Relaxed structures from a DFT study of these cases:
- tricarbonyl(trimethylenemethane)ruthenium adsorbed on a full inhibitor layer of 2,2,6,6-tetramethyl-3,5-heptanedione (enol) (bound by Hthd → C11H19O2* + ½ H2; 1.9 per nm²) on bare Ru(0001)
- the reaction Ru(tmm)(CO)3 → C7H5O3Ru* + H* (by C-H scission; Ru(tmm)(CO)3 = tricarbonyl(trimethylenemethane)ruthenium) at a full inhibitor layer of 2,2,6,6-tetramethyl-3,5-heptanedione (enol) (bound by Hthd → C11H19O2* + ½ H2; 1.9 per nm²) on bare Ru(0001)
- the reaction [C11H19O2]* + Ru(tmm)(CO)3 → [C11H19O2]Ru(tmm)(CO)2* + CO (Ru(tmm)(CO)3 = tricarbonyl(trimethylenemethane)ruthenium) at a full inhibitor layer of 2,2,6,6-tetramethyl-3,5-heptanedione (enol) (bound by Hthd → C11H19O2* + ½ H2; 1.9 per nm²) on bare Ru(0001)
- tricarbonyl(trimethylenemethane)ruthenium adsorbed on a full inhibitor layer of 2,2,6,6-tetramethyl-3,5-heptanedione (enol) (bound by Hthd → C11H19O2* + ½ H2; 1.9 per nm²), less one molecule per cell, on bare Ru(0001)
- the reaction Ru(tmm)(CO)3 → Ru(tmm)(CO)2* + CO* (Ru(tmm)(CO)3 = tricarbonyl(trimethylenemethane)ruthenium) at a full inhibitor layer of 2,2,6,6-tetramethyl-3,5-heptanedione (enol) (bound by Hthd → C11H19O2* + ½ H2; 1.9 per nm²), less one molecule per cell, on bare Ru(0001)

They can include metastable forms and reference structures, such as a clean host or a free molecule. Learned potentials proposed many of the starting structures, and made any amorphous part.

A slab (C39H63O8Ru101), relaxed in r2SCAN+rVV10 with the first 50 atoms held:
211
Lattice="13.485 0 0 -6.7425 11.6784 0 0 0 30" pbc="T T F"
Ru 0 1.557 6
Ru 2.697 1.557 6
Ru 5.394 1.557 6
Ru 8.091 1.557 6
Ru 10.788 1.557 6
Ru -1.349 3.893 6
Ru 1.348 3.893 6
Ru 4.045 3.893 6
Ru 6.742 3.893 6
Ru 9.439 3.893 6
Ru -2.697 6.229 6
Ru 0 6.229 6
Ru 2.697 6.229 6
Ru 5.394 6.229 6
Ru 8.091 6.229 6
Ru -4.046 8.564 6
Ru -1.349 8.564 6
Ru 1.348 8.564 6
Ru 4.045 8.564 6
Ru 6.742 8.564 6
Ru -5.394 10.9 6
Ru -2.697 10.9 6
Ru 0 10.9 6
Ru 2.697 10.9 6
Ru 5.394 10.9 6
Ru 1.348 0.779 8.126
Ru 4.045 0.779 8.126
Ru 6.742 0.779 8.126
Ru 9.439 0.779 8.126
Ru 12.136 0.779 8.126
Ru 0 3.114 8.126
Ru 2.697 3.114 8.126
Ru 5.394 3.114 8.126
Ru 8.091 3.114 8.126
Ru 10.788 3.114 8.126
Ru -1.349 5.45 8.126
Ru 1.348 5.45 8.126
Ru 4.045 5.45 8.126
Ru 6.742 5.45 8.126
Ru 9.439 5.45 8.126
Ru -2.697 7.786 8.126
Ru 0 7.786 8.126
Ru 2.697 7.786 8.126
Ru 5.394 7.786 8.126
Ru 8.091 7.786 8.126
Ru -4.046 10.121 8.126
Ru -1.349 10.121 8.126
Ru 1.348 10.121 8.126
Ru 4.045 10.121 8.126
Ru 6.742 10.121 8.126
Ru 5.39 1.555 10.245
Ru 1.35 3.891 10.243
Ru 4.05 3.892 10.248
Ru 6.744 3.898 10.248
Ru 9.445 3.892 10.248
Ru -4.041 8.562 10.242
Ru -1.351 8.57 10.249
Ru 4.045 8.566 10.223
Ru 6.74 8.564 10.246
Ru -0.011 1.548 10.264
Ru 2.701 1.557 10.259
Ru 8.081 1.565 10.254
Ru 10.8 1.552 10.276
Ru -1.345 3.902 10.259
Ru -2.692 6.231 10.268
Ru -0.005 6.227 10.258
Ru 2.698 6.229 10.25
Ru 5.395 6.227 10.26
Ru 8.094 6.23 10.259
Ru 1.353 8.569 10.251
Ru -5.386 10.9 10.264
Ru -2.687 10.896 10.259
Ru -0.006 10.896 10.259
Ru 2.695 10.895 10.252
Ru 5.391 10.899 10.273
Ru 1.387 0.769 12.286
Ru 4.012 0.804 12.296
Ru 6.715 0.823 12.284
Ru 9.392 0.791 12.287
Ru 0.038 3.105 12.301
Ru 2.73 3.109 12.289
Ru 5.406 3.121 12.301
Ru 8.055 3.139 12.282
Ru 10.821 3.121 12.31
Ru 6.739 5.448 12.294
Ru 1.388 5.486 12.278
Ru 4.056 5.453 12.294
Ru 9.416 5.473 12.299
Ru 5.371 7.749 12.294
Ru -2.705 7.78 12.297
Ru 0.015 7.778 12.285
Ru 2.688 7.759 12.289
Ru 8.105 7.759 12.29
Ru -4.031 10.123 12.288
Ru 1.351 10.078 12.293
Ru 6.79 10.098 12.316
Ru 12.123 0.712 12.374
Ru -1.32 5.463 12.39
Ru 4.044 10.089 12.426
Ru -1.335 10.15 12.362
H 8.435 0.658 14.044
O 11.751 0.237 14.36
O 11.021 3.2 14.387
O 0.347 3.25 14.382
O 6.874 9.782 14.414
O -1.449 10.22 14.384
C 4.542 9.486 14.455
H 1.414 9.946 14.545
C 4.139 10.926 14.472
C -1.085 5.135 14.633
H 2.949 5.011 14.664
H 8.733 5.401 14.734
H 5.746 1.047 14.793
H 9.808 1.642 14.788
C 0.161 4.406 14.849
C -2.248 4.315 14.929
H 3.782 8.857 14.894
C 5.87 9.219 14.927
C 9.07 0.863 14.958
H 8.683 3.651 15.015
H -3.156 8.707 14.97
H -1.098 6.09 15.137
H 4.817 2.948 15.232
H 6.565 3.165 15.22
H 6.663 6.529 15.185
H 1.263 6.956 15.186
H 2.61 3.386 15.294
H 7.988 7.693 15.302
H -4.165 10.101 15.369
C 2.96 11.246 15.423
C 2.574 4.451 15.532
C 8.875 4.615 15.49
C 1.872 10.186 15.526
C -1.57 10.838 15.505
C 5.609 0.46 15.704
H 8.316 1.225 15.662
C 5.666 3.29 15.828
C 7.121 7.287 15.827
C -3.494 9.345 15.791
C 1.165 4.895 15.899
H -2.977 6.816 15.948
H 4.399 7.041 15.929
H 5.539 4.362 16.004
H 2.216 9.244 15.957
C 10.286 4.664 16.063
C 1.15 6.405 16.127
H -1.003 8.34 16.171
C 6.104 8.374 16.178
H 1.069 10.569 16.158
H 8.135 4.77 16.271
H 3.245 4.645 16.368
H -4.067 8.739 16.491
C -2.327 9.997 16.538
H 0.24 6.739 16.625
C -2.938 6.02 16.689
H 7.463 6.804 16.745
C 4.846 7.677 16.699
H 11.121 0.505 16.788
H 10.112 2.604 16.775
H 1.987 6.67 16.778
C 3.557 11.467 16.823
H 7.549 9.842 16.894
C 5.993 1.046 16.951
C -1.35 8.926 17.023
H 0.736 3.099 17.074
C 10.455 3.571 17.135
H 4.093 8.378 17.061
C 5.777 2.547 17.16
C 0.759 4.182 17.207
H -1.969 6.053 17.189
H 3.926 10.526 17.234
H 3.609 2.314 17.335
C 6.674 9.309 17.26
H -3.572 11.579 17.35
H -1.991 3.464 17.446
H 9.784 6.225 17.444
H 9.523 0.155 17.499
H 5.123 7.034 17.539
H -0.489 9.391 17.501
H 7.874 2.929 17.598
H -0.217 4.521 17.556
H 5.935 10.045 17.576
H -1.833 8.26 17.742
C -2.94 10.764 17.711
O 6.481 0.327 17.859
C 4.451 2.661 17.936
C 6.89 3.172 17.998
H 9.873 3.843 18.016
H 6.774 4.26 18.001
H 1.493 4.424 17.98
H 6.96 8.716 18.132
H 4.28 3.706 18.207
H -3.575 10.077 18.277
H -2.201 11.165 18.399
H 1.303 9.367 18.599
H 4.49 2.077 18.857
H 6.855 2.829 19.028
C 1.642 9.87 19.499
H -1.024 9.385 19.604
H 2.715 9.933 19.634
C 8.747 1.267 19.834
Ru 7.275 0.112 19.937
O 9.701 1.915 19.892
C -0.601 9.898 20.456
C 0.809 9.871 20.657
C 6.16 1.292 20.879
H -1.244 9.998 21.322
O 5.519 1.96 21.567
C 1.262 10.768 21.691
H 2.328 10.871 21.855
H 0.645 10.892 22.573

A slab (C29H44O7Ru101), relaxed in r2SCAN+rVV10 with the first 50 atoms held:
181
Lattice="13.485 0 0 -6.7425 11.6784 0 0 0 25" pbc="T T F"
Ru 0 1.557 6
Ru 2.697 1.557 6
Ru 5.394 1.557 6
Ru 8.091 1.557 6
Ru 10.788 1.557 6
Ru -1.349 3.893 6
Ru 1.348 3.893 6
Ru 4.045 3.893 6
Ru 6.742 3.893 6
Ru 9.439 3.893 6
Ru -2.697 6.229 6
Ru 0 6.229 6
Ru 2.697 6.229 6
Ru 5.394 6.229 6
Ru 8.091 6.229 6
Ru -4.046 8.564 6
Ru -1.349 8.564 6
Ru 1.348 8.564 6
Ru 4.045 8.564 6
Ru 6.742 8.564 6
Ru -5.394 10.9 6
Ru -2.697 10.9 6
Ru 0 10.9 6
Ru 2.697 10.9 6
Ru 5.394 10.9 6
Ru 1.348 0.779 8.126
Ru 4.045 0.779 8.126
Ru 6.742 0.779 8.126
Ru 9.439 0.779 8.126
Ru 12.136 0.779 8.126
Ru 0 3.114 8.126
Ru 2.697 3.114 8.126
Ru 5.394 3.114 8.126
Ru 8.091 3.114 8.126
Ru 10.788 3.114 8.126
Ru -1.349 5.45 8.126
Ru 1.348 5.45 8.126
Ru 4.045 5.45 8.126
Ru 6.742 5.45 8.126
Ru 9.439 5.45 8.126
Ru -2.697 7.786 8.126
Ru 0 7.786 8.126
Ru 2.697 7.786 8.126
Ru 5.394 7.786 8.126
Ru 8.091 7.786 8.126
Ru -4.046 10.121 8.126
Ru -1.349 10.121 8.126
Ru 1.348 10.121 8.126
Ru 4.045 10.121 8.126
Ru 6.742 10.121 8.126
Ru 10.78 1.55 10.25
Ru -0.001 1.564 10.248
Ru 2.69 1.574 10.235
Ru 5.409 1.558 10.226
Ru -1.341 3.897 10.23
Ru 4.027 3.909 10.215
Ru -0.009 6.218 10.202
Ru -1.354 8.569 10.247
Ru 1.388 8.571 10.227
Ru 6.753 8.577 10.249
Ru 0.004 10.896 10.247
Ru 8.088 1.556 10.275
Ru 1.333 3.92 10.257
Ru 6.731 3.884 10.255
Ru 9.43 3.896 10.272
Ru -2.691 6.237 10.254
Ru 2.678 6.239 10.256
Ru 5.391 6.221 10.265
Ru 8.092 6.231 10.263
Ru -4.041 8.549 10.264
Ru 4.054 8.568 10.262
Ru -5.398 10.902 10.259
Ru -2.696 10.917 10.253
Ru 2.698 10.904 10.259
Ru 5.391 10.885 10.263
Ru 1.365 0.82 12.277
Ru 4.011 0.816 12.299
Ru 9.458 0.764 12.291
Ru 12.169 0.824 12.274
Ru -0.003 3.126 12.279
Ru 2.678 3.131 12.27
Ru 8.06 3.063 12.316
Ru 10.788 3.104 12.277
Ru 6.729 5.445 12.292
Ru 4.049 5.458 12.289
Ru 9.417 5.451 12.318
Ru 0.031 7.838 12.29
Ru 2.726 7.77 12.304
Ru 5.401 7.761 12.286
Ru 8.077 7.788 12.279
Ru -4.031 10.107 12.305
Ru 1.385 10.108 12.321
Ru 6.74 10.14 12.33
Ru -1.348 10.193 12.292
Ru 6.805 0.745 12.444
Ru 5.353 3.145 12.362
Ru -1.32 5.42 12.354
Ru -2.668 7.824 12.388
Ru 4.085 10.121 12.494
Ru 1.342 5.449 12.571
C -2.528 6.288 13.808
O 7.163 2.078 14.086
C 0.302 8.505 14.15
O -1.105 11.385 14.097
H -4.507 10.288 14.193
C 4.534 0.492 14.339
C 1.573 4.782 14.279
O 6.365 10.265 14.331
O 12.175 1.11 14.352
C 4.738 1.936 14.359
C 5.971 2.708 14.388
H 6.887 5.447 14.395
O 9.939 5.835 14.401
H 5.601 7.112 14.379
C 5.096 9.913 14.506
C 4.002 10.935 14.535
H 1.764 0.957 14.625
Ru -0.626 6.79 14.596
O 0.875 9.477 14.591
H -2.85 9.55 14.615
H 3.897 2.474 14.777
H 8.139 4.258 14.843
H 3.222 7.767 14.803
C 11.197 0.561 14.928
H 9.31 2.524 14.908
C -3.668 10.193 14.943
H 10.962 3.177 15.05
H 4.422 4.98 14.993
H 6.959 8.076 15.049
H 3.11 10.585 15.035
C 7.225 4.737 15.179
O 1.777 4.266 15.311
C 5.955 7.699 15.252
C -3.204 11.582 15.369
C 6.136 3.736 15.525
C 2.29 0.762 15.576
C 10.155 2.667 15.585
C 4.976 8.804 15.578
C 3.588 8.206 15.743
H -4.186 9.68 15.759
C 4.841 4.463 15.865
H 2.499 1.73 16.033
H 7.477 5.367 16.036
H 8.632 0.445 16.107
C 10.633 1.313 16.126
H 6.004 6.987 16.075
H 2.852 8.933 16.084
H 1.583 0.229 16.216
H -2.186 5.054 16.174
C -1.142 5.331 16.216
H -2.782 7.436 16.25
H 4.08 3.79 16.26
H -0.413 4.535 16.305
C -1.723 7.664 16.286
H 9.829 3.31 16.407
C 0.561 6.992 16.473
H 3.627 7.399 16.48
H -1.455 8.696 16.474
H -0.87 2.052 16.627
H 7.531 2.439 16.574
H 5.038 5.207 16.639
H 1.322 6.227 16.56
H -1.49 10.963 16.566
C -0.804 6.636 16.664
H 0.864 8.013 16.664
C -2.453 11.457 16.708
C 9.464 0.598 16.801
C 6.598 2.96 16.771
H 6.404 9.893 16.808
C 5.416 9.44 16.909
H 4.469 0.766 17.134
C 11.782 1.55 17.12
H 5.852 2.223 17.069
H 4.71 10.205 17.232
H 3.01 11.308 17.212
H -3.045 10.885 17.426
H 12.146 0.613 17.545
H 9.102 1.209 17.63
H 6.749 3.651 17.604
H 5.459 8.674 17.687
H 11.426 2.182 17.936

A slab (C29H44O7Ru101), relaxed in r2SCAN+rVV10 with the first 50 atoms held:
181
Lattice="13.485 0 0 -6.7425 11.6784 0 0 0 25" pbc="T T F"
Ru 0 1.557 6
Ru 2.697 1.557 6
Ru 5.394 1.557 6
Ru 8.091 1.557 6
Ru 10.788 1.557 6
Ru -1.349 3.893 6
Ru 1.348 3.893 6
Ru 4.045 3.893 6
Ru 6.742 3.893 6
Ru 9.439 3.893 6
Ru -2.697 6.229 6
Ru 0 6.229 6
Ru 2.697 6.229 6
Ru 5.394 6.229 6
Ru 8.091 6.229 6
Ru -4.046 8.564 6
Ru -1.349 8.564 6
Ru 1.348 8.564 6
Ru 4.045 8.564 6
Ru 6.742 8.564 6
Ru -5.394 10.9 6
Ru -2.697 10.9 6
Ru 0 10.9 6
Ru 2.697 10.9 6
Ru 5.394 10.9 6
Ru 1.348 0.779 8.126
Ru 4.045 0.779 8.126
Ru 6.742 0.779 8.126
Ru 9.439 0.779 8.126
Ru 12.136 0.779 8.126
Ru 0 3.114 8.126
Ru 2.697 3.114 8.126
Ru 5.394 3.114 8.126
Ru 8.091 3.114 8.126
Ru 10.788 3.114 8.126
Ru -1.349 5.45 8.126
Ru 1.348 5.45 8.126
Ru 4.045 5.45 8.126
Ru 6.742 5.45 8.126
Ru 9.439 5.45 8.126
Ru -2.697 7.786 8.126
Ru 0 7.786 8.126
Ru 2.697 7.786 8.126
Ru 5.394 7.786 8.126
Ru 8.091 7.786 8.126
Ru -4.046 10.121 8.126
Ru -1.349 10.121 8.126
Ru 1.348 10.121 8.126
Ru 4.045 10.121 8.126
Ru 6.742 10.121 8.126
Ru 8.086 1.551 10.247
Ru -1.351 3.896 10.25
Ru 4.04 3.888 10.245
Ru 6.743 3.894 10.244
Ru 9.441 3.893 10.245
Ru 5.393 6.231 10.237
Ru -1.348 8.552 10.237
Ru 1.349 8.566 10.235
Ru 6.743 8.571 10.249
Ru -2.693 10.91 10.246
Ru 2.705 1.549 10.264
Ru -0.005 1.555 10.285
Ru 5.391 1.554 10.258
Ru 10.798 1.555 10.256
Ru 1.349 3.894 10.267
Ru -2.7 6.229 10.261
Ru 0.004 6.223 10.257
Ru 2.695 6.225 10.259
Ru 8.094 6.231 10.251
Ru -4.045 8.576 10.258
Ru 4.047 8.566 10.253
Ru -5.391 10.901 10.266
Ru -0.006 10.913 10.259
Ru 2.699 10.902 10.252
Ru 5.39 10.897 10.27
Ru 1.363 0.787 12.29
Ru 9.404 0.798 12.279
Ru 12.13 0.773 12.344
Ru 0.004 3.109 12.327
Ru 2.709 3.104 12.291
Ru 8.116 3.132 12.275
Ru 10.742 3.128 12.277
Ru 5.393 3.159 12.296
Ru 9.405 5.438 12.296
Ru -1.368 5.476 12.335
Ru 4.056 5.467 12.279
Ru 6.761 5.471 12.279
Ru 5.396 7.73 12.278
Ru -2.727 7.774 12.282
Ru 0.039 7.807 12.263
Ru 2.683 7.791 12.287
Ru 8.105 7.765 12.288
Ru -4.037 10.129 12.301
Ru -1.319 10.056 12.302
Ru 1.358 10.1 12.282
Ru 6.729 0.758 12.353
Ru 1.383 5.458 12.356
Ru 4.024 10.107 12.378
Ru 6.75 10.103 12.35
Ru 4.021 0.802 12.509
O 6.243 0.721 14.344
H 5.364 3.897 14.254
C 0.005 4.849 14.364
O -1.48 9.779 14.404
C 3.881 0.006 14.537
O 11.897 0.74 14.461
C 4.962 1.054 14.486
O 6.523 9.795 14.475
H 2.983 2.97 14.631
C 4.171 10.244 14.624
H 8.728 1.766 14.723
H -1.15 2.988 14.743
H -2.152 5.343 14.731
C -1.132 5.718 14.714
H -0.981 6.791 14.721
H 0.679 2.788 14.833
C -0.175 3.455 14.794
H 2.18 4.841 14.849
C 1.283 5.438 14.802
H 1.394 6.515 14.815
H 6.426 6.805 14.762
H 3.831 7.018 14.814
C 5.365 9.441 14.844
C 4.242 11.664 14.904
H 2.986 0.357 15.028
H 6.747 3.018 15.01
H -4.247 8.301 14.992
H 3.289 9.787 15.044
C -2.448 10.372 14.952
H 10.248 2.595 15.104
C 5.721 3.349 15.16
H -2.619 7.724 15.339
C 9.48 1.929 15.505
C 4.793 2.2 15.521
C 3.373 2.724 15.633
H 1.51 11.13 15.57
C 6.439 7.323 15.728
C 3.952 7.489 15.797
H 7.383 7.854 15.81
C -3.466 8.265 15.756
H 5.709 4.122 15.935
C 5.26 8.28 15.863
C 10.066 0.598 15.978
H 3.069 8.099 16.001
H -5.068 10.481 16.017
H 2.688 2.011 16.096
H 3.363 3.634 16.237
C -3.049 9.678 16.179
H 8.991 2.437 16.342
C 2.169 11.372 16.41
Ru -0.085 4.876 16.53
H 6.391 6.57 16.519
H 3.981 6.699 16.554
H -3.842 7.71 16.62
H 6.235 1.224 16.82
H -1.059 9.073 16.797
C -4.268 10.394 16.758
C 5.232 1.649 16.887
H 11.79 1.573 16.886
H 2.512 10.447 16.878
H -4.028 11.387 17.142
H 8.312 0.225 17.153
H 4.544 0.878 17.234
C 10.998 0.88 17.176
C 5.352 8.962 17.245
C -1.93 9.566 17.227
H 6.236 9.601 17.311
C -1.699 4.431 17.443
C 0.253 6.475 17.52
H 4.465 9.561 17.451
H 5.238 2.45 17.63
H -4.654 9.807 17.596
H -1.618 10.544 17.596
H 4.719 11.648 17.554
C 1.01 3.821 17.68
H 10.414 1.331 17.981
O 10.799 4.223 17.983
H 5.426 8.192 18.016
O 0.54 7.403 18.126
H -2.284 8.977 18.076
O 1.597 3.175 18.422

A slab (C29H44O7Ru101), relaxed in r2SCAN+rVV10 with the first 50 atoms held:
181
Lattice="13.485 0 0 -6.7425 11.6784 0 0 0 25" pbc="T T F"
Ru 0 1.557 6
Ru 2.697 1.557 6
Ru 5.394 1.557 6
Ru 8.091 1.557 6
Ru 10.788 1.557 6
Ru -1.349 3.893 6
Ru 1.348 3.893 6
Ru 4.045 3.893 6
Ru 6.742 3.893 6
Ru 9.439 3.893 6
Ru -2.697 6.229 6
Ru 0 6.229 6
Ru 2.697 6.229 6
Ru 5.394 6.229 6
Ru 8.091 6.229 6
Ru -4.046 8.564 6
Ru -1.349 8.564 6
Ru 1.348 8.564 6
Ru 4.045 8.564 6
Ru 6.742 8.564 6
Ru -5.394 10.9 6
Ru -2.697 10.9 6
Ru 0 10.9 6
Ru 2.697 10.9 6
Ru 5.394 10.9 6
Ru 1.348 0.779 8.126
Ru 4.045 0.779 8.126
Ru 6.742 0.779 8.126
Ru 9.439 0.779 8.126
Ru 12.136 0.779 8.126
Ru 0 3.114 8.126
Ru 2.697 3.114 8.126
Ru 5.394 3.114 8.126
Ru 8.091 3.114 8.126
Ru 10.788 3.114 8.126
Ru -1.349 5.45 8.126
Ru 1.348 5.45 8.126
Ru 4.045 5.45 8.126
Ru 6.742 5.45 8.126
Ru 9.439 5.45 8.126
Ru -2.697 7.786 8.126
Ru 0 7.786 8.126
Ru 2.697 7.786 8.126
Ru 5.394 7.786 8.126
Ru 8.091 7.786 8.126
Ru -4.046 10.121 8.126
Ru -1.349 10.121 8.126
Ru 1.348 10.121 8.126
Ru 4.045 10.121 8.126
Ru 6.742 10.121 8.126
Ru 4.042 3.887 10.243
Ru 6.743 3.89 10.236
Ru 9.443 3.898 10.247
Ru 5.393 6.23 10.238
Ru 8.094 6.23 10.247
Ru -1.35 8.564 10.249
Ru 1.347 8.566 10.237
Ru 6.742 8.569 10.246
Ru 5.393 1.55 10.255
Ru 0.001 1.559 10.283
Ru 2.697 1.553 10.257
Ru 8.092 1.555 10.25
Ru 10.798 1.557 10.254
Ru -1.348 3.895 10.251
Ru 1.35 3.895 10.268
Ru -2.696 6.233 10.261
Ru 0.004 6.228 10.258
Ru 2.694 6.225 10.257
Ru -4.041 8.569 10.254
Ru 4.05 8.561 10.251
Ru -5.394 10.903 10.265
Ru -2.697 10.904 10.275
Ru -0.005 10.906 10.262
Ru 2.7 10.897 10.251
Ru 5.39 10.898 10.266
Ru 1.378 0.789 12.293
Ru 6.767 0.8 12.328
Ru 9.423 0.8 12.272
Ru 12.138 0.777 12.336
Ru 0.015 3.107 12.339
Ru 2.727 3.108 12.289
Ru 8.13 3.139 12.275
Ru 10.742 3.124 12.279
Ru 5.367 3.155 12.279
Ru 6.752 5.449 12.277
Ru -1.366 5.469 12.323
Ru 4.059 5.452 12.283
Ru 9.409 5.456 12.295
Ru 5.394 7.73 12.279
Ru -2.723 7.783 12.294
Ru 0.031 7.808 12.272
Ru 2.684 7.793 12.285
Ru 8.109 7.763 12.285
Ru -4.064 10.1 12.306
Ru -1.317 10.097 12.338
Ru 1.363 10.105 12.281
Ru 6.742 10.107 12.338
Ru 4.037 0.782 12.42
Ru 1.386 5.463 12.354
Ru 4.022 10.105 12.382
O 11.893 0.773 14.449
O 6.604 1.204 14.416
C 0.051 4.769 14.382
O 6.463 9.92 14.428
O -1.004 10.21 14.462
H 5.575 4.284 14.602
H 6.289 6.733 14.65
C 4.11 10.317 14.621
C 4.346 0.466 14.652
H -2.137 5.069 14.718
C -1.159 5.541 14.714
H -1.121 6.621 14.687
H -2.896 8.066 14.734
C 5.306 9.499 14.75
H -4.756 9.778 14.663
H -0.945 2.819 14.791
C -0.015 3.373 14.824
C 1.283 5.452 14.809
H 1.335 6.534 14.785
H 3.782 7.057 14.76
C -2.087 10.735 14.849
C 10.987 0.043 14.936
C 5.431 1.402 14.856
H 8.838 1.927 14.877
H 0.899 2.794 14.896
H 2.214 4.905 14.879
H 3.425 0.763 15.132
H 3.308 3.101 15.133
H 3.236 9.857 15.056
H 10.411 2.664 15.22
H 7.077 3.55 15.196
H 7.375 7.913 15.384
C 6.046 3.784 15.461
C 6.444 7.367 15.531
C 9.619 2.035 15.634
C -4.432 10.148 15.643
C 3.962 7.508 15.744
C 5.263 8.309 15.744
C -2.62 8.45 15.729
H -4.747 11.191 15.721
H 1.542 11.282 15.719
C -2.943 9.934 15.84
C 5.262 2.542 15.872
H -1.557 8.276 15.887
H 3.09 8.109 16.015
C 10.158 0.669 16.066
C 3.803 2.925 16.096
H 6.053 4.496 16.289
H 6.555 6.712 16.398
H -4.983 9.579 16.396
H 9.191 2.554 16.497
Ru -0.064 4.865 16.542
H 4.043 6.7 16.478
H -3.192 7.883 16.469
C 2.25 11.475 16.531
H 3.246 2.163 16.645
H 3.758 3.848 16.679
H 11.964 1.546 16.914
H 2.585 10.522 16.945
H 6.946 1.851 17.052
C 5.421 8.975 17.129
C 11.152 0.886 17.226
C 5.88 2.028 17.188
H 6.302 9.62 17.16
C -2.538 10.415 17.247
H 8.455 0.318 17.325
C 0.102 6.549 17.423
H 4.541 9.566 17.382
H -1.456 10.366 17.392
H -2.879 11.435 17.426
H 5.414 1.107 17.532
C -1.637 4.364 17.497
H 4.845 11.627 17.57
C 1.097 3.965 17.763
O 0.246 7.555 17.948
H 5.534 8.196 17.887
H 5.748 2.79 17.96
H -3.011 9.768 17.99
H 10.625 1.35 18.062
O 10.892 4.154 18.091
O 1.711 3.422 18.563
